Relaxed point defects in BiMg2PO6 (Cmcm)

Each is one defect in a periodic cell, named by the atoms that it adds and removes. Nearby atoms may have rearranged, and its site needn't be the most stable one. Unless it was free, the lattice is the bulk crystal's, which may come from another functional.

P in place of one O atom (Bi12Mg24O71P13, charge +6, atomic moments summing to 0.6 μB), loosely relaxed in r2SCAN:
120
Lattice="0 0 10.5688 0 11.9396 0 -11.7029 5.9698 0" pbc="T T T"
O -10.349 6.077 0.08
O -1.352 12.047 0.08
Mg -1.788 4.484 0.763
O -0.003 7.31 0.79
Mg -9.916 10.456 0.769
Bi -4.115 7.254 1.084
Bi -7.587 13.225 1.083
P -4.164 2.315 1.301
Mg -6.254 4.736 1.32
P -7.539 8.285 1.304
O -6.075 8.779 1.283
Mg -5.45 10.707 1.319
O -5.629 14.746 1.281
Bi 0.001 1.209 1.405
O -3.277 3.546 1.426
Mg -9.222 5.034 1.39
O -8.428 9.514 1.43
Mg -2.483 11.007 1.389
O -1.297 9.383 1.504
O -10.411 15.352 1.507
P -0.003 8.71 1.615
P -0.004 6.341 2.113
O -1.295 5.656 2.337
O -10.414 11.631 2.342
O -7.743 7.37 2.531
O -3.958 13.34 2.529
O -5.025 5.933 2.6
O -6.678 11.903 2.599
O -7.708 4.549 2.742
O -10.355 6.039 2.719
O -3.999 10.521 2.742
O -1.346 12.008 2.719
O -0.005 7.724 3.029
O -1.285 2.843 3.625
O -10.414 8.817 3.626
O -2.971 8.502 3.798
O -8.733 14.468 3.804
Mg -6.26 7.105 3.909
Mg -5.442 13.076 3.907
Mg -9.296 7.157 3.987
P -4.038 9.579 3.97
Mg -2.407 13.126 3.987
P -7.666 15.548 3.971
Bi -4.09 4.613 4.061
O -5.435 8.93 4.063
Bi -7.607 10.582 4.065
O -6.268 14.901 4.063
Bi -11.701 16.897 4.062
P -11.701 9.048 4.41
Mg -10.082 13.366 4.533
Mg -1.62 7.419 4.553
O -0.001 4.386 5.214
O -5.39 5.872 5.228
O -2.68 5.907 5.155
O -6.309 11.844 5.227
O -9.02 11.868 5.155
O -7.9 4.387 5.286
O -7.773 7.517 5.286
O -3.803 10.356 5.286
O -3.929 13.488 5.284
O -10.344 6.039 5.37
O -1.358 12.007 5.369
O -11.696 12.973 5.708
O -1.288 8.959 6.389
O -10.419 14.944 6.4
Mg -1.542 4.817 6.512
Bi -4.077 7.089 6.524
Mg -10.161 10.785 6.513
Bi -7.629 13.051 6.523
P -3.763 2.372 6.589
O -2.391 3.048 6.556
O -4.879 3.427 6.648
Mg -6.364 4.745 6.6
P -7.941 8.342 6.589
O -9.316 9.012 6.556
O -6.83 9.403 6.644
Mg -5.339 10.716 6.6
Bi 0.001 1.2 6.715
Mg -2.328 10.737 6.662
P -11.701 14.169 6.727
Mg -9.374 16.711 6.663
O -2.657 5.957 7.787
O -9.05 11.927 7.788
O -0.001 4.462 7.934
O -5.369 5.981 7.866
O -7.854 7.472 7.866
O -6.333 11.951 7.866
O -3.847 13.439 7.863
O -7.807 4.375 7.984
O -10.347 5.914 8.011
O -3.897 10.344 7.984
O -1.354 11.88 8.01
O -0.001 7.621 8.162
Bi -4.053 4.8 9.115
Mg -1.702 7.092 9.111
Bi -7.654 10.779 9.113
Mg -10.004 13.06 9.114
Mg -6.342 7.129 9.185
Mg -5.36 13.099 9.183
Mg -2.332 1.2 9.263
Mg -9.369 7.172 9.264
O -4.819 8.437 9.337
O -2.355 8.896 9.314
P -3.741 9.542 9.294
P -11.702 9.72 9.289
O -6.881 14.408 9.335
O -9.346 14.861 9.314
P -7.962 15.51 9.294
Bi -11.702 16.784 9.371
O -1.296 2.96 9.55
O -10.401 8.935 9.549
O -2.684 5.981 10.432
O -9.021 11.951 10.437
O 0 4.799 10.468
O -5.387 5.938 10.532
O -6.317 11.909 10.53
O -7.82 4.453 10.559
O -7.815 7.542 10.554
O -3.883 10.425 10.559
O -3.887 13.511 10.552

P in place of one O atom (Bi12Mg24O71P13, charge -2, atomic moments summing to 0.7 μB), loosely relaxed in r2SCAN:
120
Lattice="0 0 10.5688 0 11.9396 0 -11.7029 5.9698 0" pbc="T T T"
O -2.737 5.855 0.009
O -1.379 11.918 0.023
O -7.842 7.44 0.055
O -0.458 6.77 0.595
P -10.334 14.942 0.751
Bi -0.124 1.227 1.249
P -3.781 2.394 1.294
O -2.463 3.154 1.315
O -4.965 3.356 1.314
Mg -6.249 4.811 1.308
Mg -1.491 4.922 1.29
Mg -9.224 5.19 1.263
Bi -3.927 7.141 1.305
P -7.794 8.365 1.307
O -6.49 9.149 1.293
O -8.995 9.288 1.301
Mg -2.356 10.693 1.287
Mg -10.23 10.812 1.304
Mg -5.449 10.821 1.306
Bi -7.933 13.162 1.309
O -1.613 8.843 1.425
P -0.31 8.03 1.487
O -5.292 5.996 2.631
O -10.382 6.085 2.612
O -7.832 7.478 2.586
O -6.473 11.934 2.638
O -1.354 11.851 2.605
O -9.21 11.977 2.64
O -3.87 13.429 2.557
O -7.799 4.542 2.668
O -0.03 4.515 2.697
O -2.594 5.984 2.668
O -3.892 10.42 2.685
O -0.106 7.556 2.964
O -1.101 2.603 3.92
Bi -3.962 4.81 3.939
O -10.293 8.877 3.93
P -11.65 9.564 3.946
Bi -7.799 10.784 3.939
Mg -2.337 13.01 3.935
Mg -5.428 13.099 3.919
O -8.98 14.649 3.938
O -6.457 14.783 3.891
P -7.766 15.569 3.929
Bi -11.641 16.749 3.891
Mg -9.359 7.172 3.968
Mg -6.306 7.164 3.95
O -5.355 8.869 3.952
P -4.005 9.571 3.981
Mg -10.187 13.091 4.047
Mg -1.613 7.074 4.117
O -2.867 8.565 4.064
O -0.031 4.442 5.246
O -7.794 4.479 5.229
O -10.35 5.946 5.218
O -5.248 6.03 5.25
O -3.925 10.471 5.245
O -1.335 11.82 5.223
O -2.598 5.884 5.326
O -7.803 7.465 5.323
O -9.141 11.936 5.276
O -6.456 11.969 5.265
O -3.881 13.431 5.273
O -11.685 13.201 5.624
O -5.038 3.316 6.52
Mg -6.254 4.865 6.544
O -9 9.276 6.541
Bi -0.054 1.145 6.618
P -3.843 2.366 6.559
O -2.529 3.127 6.586
Mg -1.522 4.788 6.617
Mg -9.359 4.861 6.602
Bi -3.855 7.14 6.639
P -7.773 8.388 6.577
O -1.336 9.043 6.64
O -6.492 9.207 6.551
Mg -2.341 10.735 6.597
Mg -10.194 10.811 6.591
Mg -5.421 10.837 6.6
Bi -7.822 13.115 6.598
O -10.486 15.141 6.652
P -0.023 8.283 6.761
O -10.27 6.147 7.804
O -1.362 11.907 7.847
O -3.911 13.428 7.839
O -7.74 4.513 7.92
O -2.554 5.932 7.929
O -5.271 6.018 7.901
O -7.777 7.542 7.877
O -9.165 11.964 7.9
O -6.449 12.011 7.908
O -0.027 4.535 7.975
O -3.89 10.41 7.964
O -11.701 13.562 8.174
O -0.948 2.505 9.125
O -10.169 8.979 9.141
O -8.437 14.354 9.061
Bi -4.033 4.758 9.228
Mg -9.353 7.214 9.168
Mg -6.319 7.165 9.232
O -5.401 8.889 9.223
P -4.023 9.538 9.243
P -11.576 9.553 9.197
Bi -7.79 10.794 9.238
Mg -2.307 13.006 9.187
Mg -5.405 13.15 9.241
O -6.096 15.04 9.203
P -7.535 15.57 9.175
Mg -1.609 7.005 9.35
O -2.94 8.467 9.258
Mg -10.025 13.21 9.281
Bi -11.565 16.54 9.34
O -0.02 4.33 10.533
O -7.761 4.445 10.473
O -5.343 5.987 10.527
O -10.378 6.177 10.523
O -3.915 10.41 10.524
O -6.455 11.986 10.53
O -9.173 11.915 10.55
O -3.849 13.486 10.56

P in place of one Mg atom (Bi12Mg23O72P13, charge +3), loosely relaxed in r2SCAN:
120
Lattice="0 0 10.5688 0 11.9396 0 -11.7029 5.9698 0" pbc="T T T"
O -5.258 5.971 0.007
O -7.921 7.67 0.049
O -11.7 13.41 0.022
O -3.915 13.428 0.046
O -11.457 10.414 0.191
O -9.393 11.596 0.152
P -4.15 2.333 1.32
O -3.235 3.546 1.32
Mg -1.617 4.715 1.321
Mg -6.255 4.764 1.324
Bi -11.656 7.061 1.322
Bi -3.814 7.061 1.325
P -7.945 8.508 1.322
O -1.145 9.242 1.328
O -9.396 9.292 1.323
O -6.888 9.573 1.323
P -10.074 10.751 1.323
Mg -2.364 10.787 1.321
Mg -5.426 10.913 1.323
Bi -7.695 13.244 1.322
P -11.649 14.268 1.322
O -5.634 14.741 1.321
O -10.314 15.007 1.327
Mg -9.321 16.673 1.321
O -11.453 10.418 2.446
O -9.387 11.595 2.493
O -10.34 5.889 2.644
O -5.257 5.971 2.637
O -7.92 7.668 2.593
O -1.345 11.959 2.644
O -11.699 13.399 2.615
O -3.913 13.427 2.592
O -7.785 4.431 2.695
O -2.505 5.916 2.658
O -3.928 10.484 2.679
O -6.524 12.064 2.682
O -1.281 2.959 3.639
Mg -2.33 1.247 3.929
O -10.475 8.609 3.898
O -2.895 8.556 3.915
P -11.624 9.574 3.851
O -8.728 14.388 3.908
Bi -3.921 4.798 3.994
Mg -9.329 7.027 3.99
Mg -1.547 7.114 3.967
Mg -6.257 7.168 3.962
O -5.406 8.963 3.969
P -4 9.599 3.954
Bi -0.044 10.789 3.983
Mg -10.177 13.02 3.959
Mg -5.364 13.167 4.02
P -7.67 15.502 3.983
Bi -7.582 10.702 4.086
O -6.274 14.891 4.064
O -11.63 10.492 5.093
O -3.857 10.444 5.248
O -7.837 4.43 5.255
O -10.355 5.908 5.295
O -2.53 5.931 5.3
O -5.244 6.04 5.274
O -7.792 7.489 5.318
O -9.075 11.87 5.254
O -6.357 11.967 5.298
O -1.328 12.029 5.265
O -11.699 13.416 5.32
O -3.826 13.509 5.321
P -3.673 2.432 6.603
O -2.26 3.025 6.603
O -4.734 3.528 6.606
Mg -6.231 4.84 6.607
Mg -1.477 4.823 6.606
Bi -3.845 7.109 6.605
Bi -11.647 7.159 6.602
P -7.93 8.343 6.607
O -9.311 8.99 6.611
O -1.042 9.333 6.616
O -6.85 9.441 6.608
Mg -10.14 10.755 6.607
Mg -5.359 10.797 6.606
Mg -2.323 10.848 6.606
Bi -7.827 13.096 6.606
P -11.605 14.283 6.609
O -10.228 14.947 6.619
Mg -9.333 16.691 6.608
O -10.359 5.909 7.916
O -2.534 5.928 7.912
O -5.243 6.038 7.94
O 0 7.427 7.884
O -7.79 7.485 7.892
O -6.358 11.966 7.913
O -1.325 12.029 7.944
O -3.826 13.507 7.884
O -7.838 4.434 7.965
O -3.856 10.456 7.968
O -9.074 11.869 7.96
O -11.629 10.487 8.112
Bi -7.583 10.699 9.121
O -6.275 14.889 9.147
Bi -3.919 4.79 9.219
Mg -9.328 7.026 9.22
Mg -1.549 7.113 9.243
Mg -6.257 7.167 9.249
O -5.406 8.962 9.229
Bi -0.045 10.773 9.222
Mg -5.364 13.166 9.187
P -7.671 15.5 9.233
Mg -2.332 1.244 9.278
O -10.477 8.606 9.313
O -2.896 8.555 9.283
P -4 9.599 9.255
Mg -10.179 13.019 9.251
O -8.728 14.386 9.308
P -11.625 9.572 9.356
O -1.283 2.954 9.56
O -7.783 4.426 10.524
O -3.93 10.473 10.538
O -6.524 12.062 10.528
O -10.342 5.886 10.565
O -2.506 5.918 10.554
O -1.345 11.956 10.563

One interstitial H atom (Bi12HMg24O72P12, charge +1), loosely relaxed in r2SCAN:
121
Lattice="0 0 10.5688 0 11.9396 0 -11.7029 5.9698 0" pbc="T T T"
O -7.822 7.424 0.03
O -3.92 13.437 0.023
O -11.637 13.522 0.082
Mg -9.285 4.907 1.232
P -4.009 2.371 1.305
O -5.374 3.058 1.298
O -2.866 3.378 1.308
Mg -6.256 4.797 1.273
Mg -1.541 4.842 1.316
Bi -11.681 7.137 1.291
Bi -3.941 7.135 1.312
P -7.737 8.308 1.308
O -6.377 9.001 1.303
O -8.896 9.297 1.306
Mg -5.402 10.702 1.309
Mg -10.144 10.815 1.312
Mg -2.364 10.849 1.305
Bi -7.707 13.07 1.313
O -1.005 9.408 1.363
P -11.618 14.334 1.383
O -10.213 15.041 1.529
O -7.792 4.462 2.629
O -10.368 5.938 2.601
O -5.255 5.933 2.615
O -2.553 6.005 2.645
O -7.824 7.438 2.596
O -0.009 7.474 2.638
O -6.433 11.838 2.631
O -1.371 12.033 2.63
O -3.928 13.441 2.591
O -3.874 10.431 2.667
O -11.681 10.469 2.659
O -9.142 11.967 2.662
H -9.728 14.923 2.7
O -9.287 14.8 3.737
Bi -3.861 4.803 3.947
Mg -9.363 7.093 3.945
Mg -6.262 7.101 3.944
Bi -0.1 10.8 3.948
O -6.792 14.463 3.907
P -7.868 15.519 3.884
Mg -2.399 1.236 3.95
O -1.404 2.921 3.959
P -0.055 3.632 3.95
Mg -1.549 7.143 3.983
O -10.584 8.631 3.955
O -4.928 8.554 3.954
O -2.422 8.887 3.967
P -3.789 9.567 3.955
Bi -7.829 10.772 3.969
Mg -10.24 12.974 4.03
Mg -5.433 13.015 3.956
O -7.869 4.379 5.187
O -3.885 10.445 5.233
O -11.679 10.492 5.224
O -10.377 5.922 5.265
O -5.297 5.907 5.27
O -2.595 6.002 5.271
O -7.829 7.427 5.311
O -6.442 11.873 5.285
O -9.128 11.959 5.303
O -1.371 12.019 5.262
O -3.916 13.453 5.309
O -0.049 7.422 5.355
O -10.189 14.928 6.512
P -4.023 2.377 6.597
O -5.401 3.037 6.586
O -2.896 3.404 6.615
Mg -6.31 4.767 6.596
Mg -1.553 4.861 6.587
Bi -11.666 7.13 6.588
Bi -4.003 7.11 6.597
P -7.748 8.305 6.594
O -6.404 9.03 6.582
O -8.928 9.271 6.606
O -0.96 9.418 6.59
Mg -5.408 10.724 6.6
Mg -10.156 10.809 6.619
Mg -2.349 10.826 6.589
Bi -7.732 13.105 6.621
P -11.582 14.312 6.596
Mg -9.355 16.7 6.588
O -7.815 4.427 7.929
O 0 4.495 7.941
O -10.371 5.919 7.89
O -5.258 5.895 7.909
O -2.542 6.045 7.92
O -7.804 7.434 7.882
O -3.872 10.429 7.949
O -6.446 11.858 7.92
O -9.14 11.987 7.942
O -1.358 12.01 7.909
O -3.931 13.441 7.877
O -11.687 13.484 7.905
O -1.373 2.88 9.249
P -0.043 3.628 9.233
Bi -3.799 4.832 9.231
Mg -9.349 7.094 9.212
Mg -6.248 7.08 9.24
Mg -1.488 7.172 9.242
O -4.892 8.526 9.22
O -10.547 8.654 9.223
O -2.39 8.909 9.244
P -3.773 9.56 9.233
Bi -7.846 10.774 9.241
Bi -0.074 10.762 9.21
Mg -5.454 13.046 9.238
Mg -10.156 13.148 9.25
Mg -2.395 13.145 9.229
O -6.839 14.459 9.241
P -7.922 15.533 9.235
O -9.314 14.915 9.311
O -7.759 4.511 10.48
O -10.382 5.946 10.527
O -3.885 10.425 10.517
O -11.677 10.482 10.513
O -1.362 11.997 10.547
O -5.212 5.936 10.556
O -2.509 6.031 10.558
O -6.434 11.853 10.566
O -9.13 11.985 10.565

One interstitial H atom (Bi12HMg24O72P12, charge -1), loosely relaxed in r2SCAN:
121
Lattice="0 0 10.5688 0 11.9396 0 -11.7029 5.9698 0" pbc="T T T"
O -7.798 7.45 0.032
O -9.138 11.92 0.002
O -1.384 11.872 0.007
O -11.686 13.427 0.019
O -3.902 13.433 0.028
Bi -0.075 1.151 1.322
P -3.902 2.38 1.307
O -5.168 3.222 1.322
O -2.654 3.251 1.289
Mg -6.313 4.808 1.308
Mg -9.378 4.852 1.316
Mg -1.544 4.865 1.311
Bi -3.933 7.141 1.316
P -7.781 8.329 1.316
P -0.048 8.319 1.311
O -6.496 9.149 1.326
O -1.377 9.063 1.309
O -9.021 9.203 1.324
Mg -2.411 10.715 1.319
Mg -10.171 10.779 1.307
Mg -5.456 10.816 1.308
Bi -7.809 13.103 1.297
O -10.555 15.235 1.321
O -10.397 5.997 2.642
O -5.286 5.959 2.627
O -2.588 6.004 2.635
O -7.804 7.427 2.585
O -9.13 11.924 2.6
O -1.381 11.867 2.636
O -6.44 12.009 2.627
O -11.691 13.415 2.595
O -3.882 13.438 2.59
O -7.866 4.447 2.659
O -0.015 4.536 2.67
O -3.946 10.399 2.678
O -1.201 2.667 3.808
Bi -3.956 4.773 3.938
Mg -9.339 7.146 3.949
O -10.395 8.776 3.877
P -11.697 9.561 3.906
Mg -2.378 13.064 3.944
Mg -6.296 7.097 3.968
Mg -1.542 7.112 3.972
O -5.165 8.683 4.046
O -2.645 8.743 4.021
P -3.927 9.565 3.991
Bi -7.81 10.782 3.962
Bi -0.001 10.785 3.99
Mg -10.157 13.014 3.954
Mg -5.444 13.173 3.967
O -8.78 14.458 3.984
O -6.298 14.953 3.955
P -7.708 15.547 3.957
O -0.073 4.4 5.224
O -7.84 4.493 5.22
O -3.955 10.5 5.239
O -9.26 11.734 5.207
O -6.523 12.049 5.248
O -5.296 5.906 5.263
O -2.564 5.905 5.279
O -10.357 5.995 5.269
O -7.793 7.488 5.308
O -1.358 11.933 5.281
O -11.683 13.445 5.307
O -3.888 13.504 5.316
Bi -0.013 1.211 6.608
P -3.593 2.388 6.594
O -2.108 2.765 6.596
O -4.338 3.725 6.586
Mg -6.195 4.563 6.591
Mg -1.563 4.702 6.596
Mg -9.32 4.872 6.6
Bi -3.935 7.023 6.597
P -7.947 8.342 6.595
P -0.006 8.356 6.59
O -9.358 8.916 6.596
O -1.286 9.177 6.582
O -6.891 9.447 6.599
Mg -10.222 10.682 6.588
Mg -2.402 10.778 6.601
Mg -5.524 10.884 6.592
Bi -7.879 13.194 6.585
H -6.373 14.447 6.617
O -10.475 15.221 6.59
O -5.293 5.903 7.93
O -2.562 5.905 7.915
O -10.354 5.99 7.942
O -7.793 7.48 7.877
O -1.359 11.921 7.926
O -6.531 12.044 7.928
O -11.69 13.45 7.875
O -3.888 13.513 7.878
O -0.065 4.403 7.965
O -7.828 4.483 7.959
O -3.965 10.514 7.958
O -9.259 11.748 7.962
O -5.158 8.678 9.146
O -2.637 8.755 9.147
Mg -6.295 7.096 9.222
Mg -1.541 7.12 9.217
P -3.924 9.568 9.198
Bi -7.822 10.774 9.208
Bi -0.001 10.786 9.225
Mg -10.162 13.02 9.225
Mg -5.455 13.164 9.208
O -8.824 14.494 9.217
P -7.725 15.555 9.238
Bi -3.949 4.782 9.257
Mg -9.334 7.15 9.253
O -10.347 8.813 9.312
P -11.672 9.559 9.28
Mg -2.379 13.062 9.257
O -6.33 14.929 9.274
O -1.145 2.625 9.361
O -7.875 4.485 10.519
O -0.022 4.526 10.52
O -3.938 10.389 10.519
O -6.446 11.99 10.548
O -10.399 6.011 10.566
O -5.282 5.96 10.566
O -2.585 6.013 10.557

One interstitial H atom (Bi12HMg24O72P12, atomic moments summing to 0.7 μB), loosely relaxed in r2SCAN:
121
Lattice="0 0 10.5688 0 11.9396 0 -11.7029 5.9698 0" pbc="T T T"
O -5.266 5.914 0.018
O -10.354 5.997 0.011
O -2.576 5.99 0.006
O -7.79 7.458 0.049
O -9.176 11.931 0.01
O -1.342 11.919 0.015
O -6.483 11.961 0.006
O -3.885 13.419 0.041
O -11.701 13.404 0.054
Bi -0.02 1.155 1.331
P -3.936 2.349 1.33
O -5.254 3.112 1.329
O -2.722 3.271 1.335
Mg -9.335 4.825 1.33
Mg -6.296 4.761 1.332
Mg -1.552 4.836 1.332
Bi -3.949 7.113 1.334
P -7.799 8.337 1.333
O -9.068 9.175 1.337
O -6.545 9.2 1.338
O -1.17 9.242 1.32
Mg -10.2 10.77 1.329
Mg -5.445 10.815 1.33
Mg -2.376 10.773 1.329
Bi -7.821 13.109 1.327
P -11.663 14.298 1.327
O -10.359 15.089 1.325
O -5.262 5.908 2.645
O -10.358 5.993 2.648
O -7.788 7.449 2.612
O -9.178 11.937 2.647
O -1.344 11.917 2.643
O -6.486 11.962 2.649
O -11.701 13.416 2.609
O -3.889 13.414 2.615
O -0.037 4.436 2.688
O -7.817 4.453 2.697
O -2.571 5.997 2.658
O -3.931 10.477 2.687
O -4.978 8.552 3.895
O -2.481 8.859 3.895
P -3.834 9.558 3.936
O -1.041 2.568 4.03
Bi -3.897 4.828 3.993
Mg -6.271 7.09 3.958
Mg -9.336 7.151 3.974
Mg -1.525 7.153 3.969
O -10.245 8.901 4.01
P -11.619 9.567 3.992
Bi -0.003 10.75 3.965
Bi -7.842 10.774 3.96
Mg -2.365 13.042 3.975
Mg -10.189 13.104 3.971
Mg -5.438 13.083 3.973
O -9.138 14.74 4.026
O -6.615 14.653 4.035
P -7.849 15.546 4
O -3.931 10.388 5.243
O -7.84 4.518 5.262
O -0.012 4.504 5.253
O -10.408 6.027 5.277
O -5.265 5.952 5.297
O -2.568 6.015 5.29
O -7.794 7.487 5.335
O -1.412 11.804 5.275
O -6.449 11.899 5.3
O -9.142 11.968 5.279
O -11.687 13.424 5.338
O -3.891 13.434 5.329
Bi -0.117 1.117 6.613
P -3.894 2.376 6.612
O -5.158 3.222 6.613
O -2.634 3.236 6.61
Mg -6.299 4.81 6.617
Mg -9.395 4.867 6.614
Mg -1.536 4.862 6.615
Bi -3.938 7.168 6.618
P -7.631 8.344 6.613
P -0.121 8.324 6.618
H -10.136 8.439 6.622
O -1.514 8.939 6.619
O -6.248 8.974 6.608
O -8.689 9.466 6.611
Mg -2.407 10.678 6.615
Mg -10.164 10.835 6.613
Mg -5.409 10.753 6.613
Bi -7.757 13.081 6.613
O -10.738 15.363 6.621
O -5.267 5.955 7.939
O -2.572 6.004 7.941
O -7.793 7.495 7.894
O -6.446 11.9 7.926
O -9.139 11.966 7.945
O -11.689 13.42 7.895
O -3.887 13.436 7.896
O -7.843 4.523 7.969
O -0.01 4.512 7.977
O -10.406 6.032 7.95
O -3.93 10.398 7.986
O -1.408 11.804 7.95
O -1.033 2.565 9.184
Bi -3.904 4.822 9.241
O -10.238 8.911 9.216
P -11.616 9.569 9.233
Mg -2.361 13.042 9.25
O -9.127 14.728 9.2
O -6.603 14.662 9.187
P -7.844 15.545 9.227
Mg -6.276 7.093 9.274
Mg -1.529 7.142 9.262
Mg -9.337 7.157 9.254
O -5.032 8.594 9.328
O -2.526 8.821 9.33
P -3.856 9.56 9.291
Bi -7.838 10.773 9.264
Mg -10.188 13.098 9.256
Mg -5.434 13.084 9.251
Bi -11.699 16.727 9.262
O -7.816 4.449 10.533
O -0.04 4.43 10.541
O -3.927 10.477 10.544
